Relaxed point defects in RbAlTe2 (I4/mcm)

Each is one defect in a periodic cell, named by the atoms that it adds and removes. Nearby atoms may have rearranged, and its site needn't be the most stable one. Unless it was free, the lattice is the bulk crystal's, which may come from another functional.

Al in place of one Rb atom (Al13Rb11Te24, charge +2), relaxed in r2SCAN:
48
Lattice="4.4564 4.4564 10.5386 -4.4564 -4.4564 10.5386 8.9129 -8.9129 0" pbc="T T T"
Rb 4.526 -4.324 1.723
Te 5.999 -7.676 3.366
Te 3.166 -1.446 3.471
Rb 0.255 -0.003 4.867
Rb 4.535 -4.366 5.251
Al 4.515 -8.86 5.364
Al 0.168 -4.582 5.473
Te 5.879 -10.312 7.017
Te 3.082 -7.419 6.951
Te 7.56 -5.83 6.997
Te 1.476 -3.006 7.026
Te 5.952 -1.438 7.021
Te 3.087 1.345 7.018
Al 8.758 -4.23 8.642
Rb 4.447 -4.493 8.748
Rb -0.005 -0.005 8.651
Al 4.522 -0.029 8.738
Al 4.474 -8.842 8.782
Al 0.076 -4.404 8.833
Te 7.342 -2.815 10.4
Te 3.051 -10.187 10.544
Te 5.919 -7.459 10.52
Te 1.489 -5.852 10.523
Te 3.057 -1.421 10.471
Te 5.914 1.389 10.497
Te 10.177 -5.867 10.614
Te -1.341 -3.042 10.555
Al 8.631 -4.207 12.07
Al 4.532 -0.06 12.121
Al 4.509 -8.85 12.298
Al 0.071 -4.45 12.291
Rb 4.376 -4.445 12.273
Rb -0.017 -0.239 12.26
Al 10.42 -5.816 13.271
Te 5.921 -10.245 14.045
Te 7.763 -5.931 13.987
Te 5.856 -1.373 14.034
Te 3.075 1.234 14.015
Te 3.113 -7.446 14.074
Te 1.458 -3.052 14.079
Al 4.551 -8.852 15.795
Al 0.061 -4.505 15.796
Rb 4.427 -4.432 15.818
Rb 0.026 -0.146 16.032
Te 5.939 -7.445 17.612
Te 3.085 -1.383 17.65
Rb 4.559 -4.345 19.292
Rb 8.909 -8.868 19.923

Al in place of one Rb atom (Al13Rb11Te24, charge +1, atomic moments summing to 0.5 μB), relaxed in r2SCAN:
48
Lattice="4.4564 4.4564 10.5386 -4.4564 -4.4564 10.5386 8.9129 -8.9129 0" pbc="T T T"
Rb 4.516 -4.352 1.722
Te 5.924 -7.619 3.393
Te 3.161 -1.428 3.483
Rb 0.208 0.013 4.848
Rb 4.53 -4.36 5.238
Al 4.486 -8.855 5.344
Al 0.207 -4.639 5.46
Te 7.517 -5.823 6.901
Te 5.871 -10.303 7.011
Te 3.068 -7.427 6.977
Te 1.499 -3.04 7.046
Te 5.933 -1.419 7.026
Te 3.089 1.353 7.04
Rb 8.913 -8.889 8.633
Al 8.768 -4.292 8.624
Rb 4.457 -4.488 8.743
Al 4.47 -8.853 8.776
Al 0.098 -4.426 8.84
Al 4.524 -0.02 8.776
Te 7.329 -2.821 10.371
Te 3.055 -10.206 10.538
Te 5.918 -7.456 10.497
Te 10.124 -5.78 10.522
Te 3.071 -1.415 10.514
Te 1.503 -5.859 10.552
Te -1.314 -3.033 10.551
Te 5.91 1.378 10.554
Al 8.623 -4.188 12.084
Al 4.55 -0.083 12.22
Al 4.506 -8.844 12.271
Al 0.077 -4.446 12.297
Rb 4.418 -4.436 12.269
Rb 0.005 -0.173 12.262
Al 10.469 -5.849 13.248
Te 5.918 -10.227 14.021
Te 3.09 -7.427 14.014
Te 7.701 -5.89 13.996
Te 5.95 -1.453 14.041
Te 1.461 -3.042 14.08
Te 3.149 1.164 14.172
Al 4.515 -8.83 15.748
Al 0.058 -4.486 15.805
Rb 4.438 -4.44 15.808
Rb 0.029 -0.118 16.038
Te 5.898 -7.436 17.544
Te 3.116 -1.421 17.679
Rb 4.55 -4.377 19.307
Rb 8.907 -8.882 19.918

One Rb vacancy (Al32Rb31Te64, charge -1), relaxed in r2SCAN:
127
Lattice="0 17.8257 0 -17.8257 0 0 -8.9129 8.9129 14.0515" pbc="T T T"
Te -14.697 1.448 0.029
Te -10.312 3.063 -0.001
Te -1.442 3.135 0.031
Te -10.313 11.949 -0.001
Te -16.384 14.696 0.025
Te -3.131 16.375 0.029
Al -17.82 4.502 1.758
Rb -13.352 4.482 1.757
Al -8.911 4.47 1.757
Rb -4.483 4.483 1.756
Rb -17.821 8.908 1.757
Al -13.359 8.911 1.757
Rb -8.908 8.909 1.757
Al -4.47 8.911 1.755
Al -17.826 13.325 1.757
Rb -4.484 13.35 1.757
Rb -13.353 13.351 1.756
Al -8.911 13.359 1.759
Al -13.326 17.828 1.756
Rb -8.908 17.821 1.758
Al -4.5 17.821 1.757
Te -16.379 3.127 3.486
Te -7.515 3.06 3.518
Te -19.235 5.904 3.52
Te -10.315 5.877 3.52
Te -14.763 7.516 3.524
Te -5.874 7.509 3.523
Te -11.951 10.314 3.518
Te -3.065 10.311 3.515
Te -16.415 11.922 3.521
Te -7.509 11.95 3.521
Te -19.274 14.693 3.483
Te -10.311 14.765 3.52
Te -14.696 16.386 3.487
Te -5.907 16.417 3.525
Te -11.919 19.237 3.519
Te -3.13 19.267 3.482
Rb -17.829 17.826 4.706
Al -17.795 4.488 5.246
Al -17.859 13.336 5.246
Al -13.336 17.8 5.248
Al -4.487 17.854 5.247
Rb -13.358 4.457 5.271
Al -8.913 4.467 5.281
Rb -4.456 4.458 5.273
Rb -17.83 8.916 5.274
Al -13.355 8.913 5.283
Rb -8.917 8.915 5.34
Al -4.467 8.914 5.281
Rb -13.36 13.359 5.273
Al -8.915 13.355 5.282
Rb -4.459 13.359 5.273
Rb -8.917 17.829 5.274
Te -16.407 5.882 7.033
Te -7.514 5.871 7.046
Te -20.884 7.509 7.036
Te -11.953 7.51 7.049
Te -14.768 10.316 7.036
Te -5.874 10.316 7.043
Te -19.247 11.946 7.037
Te -16.44 14.768 6.976
Te -7.508 14.766 7.033
Te -20.887 16.431 6.979
Te -11.944 16.408 7.035
Te -14.765 19.22 6.982
Te -5.88 19.246 7.031
Te -19.21 20.886 6.983
Te -10.317 20.886 7.037
Te -10.31 11.951 7.052
Rb -17.824 17.823 8.601
Al -22.289 8.911 8.804
Rb -17.822 8.909 8.783
Al -13.368 8.913 8.806
Rb -22.291 13.376 8.782
Al -17.822 13.375 8.759
Rb -13.378 13.37 8.782
Al -8.908 13.368 8.807
Al -22.28 17.82 8.756
Al -13.373 17.83 8.758
Rb -8.908 17.822 8.783
Rb -22.283 22.29 8.782
Al -17.825 22.278 8.762
Rb -13.369 22.282 8.781
Al -8.915 22.285 8.807
Rb -8.908 8.908 8.972
Te -14.793 7.489 10.534
Te -20.857 10.329 10.528
Te -16.424 11.97 10.529
Te -19.227 14.785 10.517
Te -10.328 14.796 10.532
Te -23.679 16.422 10.531
Te -14.789 16.431 10.517
Te -20.869 19.227 10.51
Te -11.97 19.228 10.527
Te -16.423 20.865 10.522
Te -7.495 20.854 10.531
Te -19.228 23.682 10.529
Te -23.677 7.524 10.587
Te -11.971 10.296 10.582
Te -7.522 11.97 10.58
Te -10.303 23.676 10.585
Rb -17.831 17.831 12.221
Al -22.249 8.944 12.32
Rb -17.831 8.917 12.291
Al -13.4 8.88 12.318
Rb -22.272 13.372 12.295
Al -17.83 13.381 12.283
Rb -13.371 13.37 12.293
Al -8.938 13.4 12.317
Al -22.267 17.827 12.283
Al -13.382 17.826 12.283
Rb -8.917 17.828 12.29
Al -8.886 22.246 12.319
Rb -22.271 22.272 12.293
Al -17.827 22.268 12.284
Rb -13.371 22.271 12.294
Rb -8.915 8.915 12.86
Te -14.814 10.321 14.044
Te -25.325 14.819 14.041
Te -16.426 14.79 14.041
Te -20.863 16.421 14.046
Te -11.977 16.425 14.044
Te -23.675 19.224 14.045
Te -14.789 19.229 14.045
Te -10.324 20.83 14.048
Te -16.428 23.676 14.042
Te -20.837 25.325 14.047
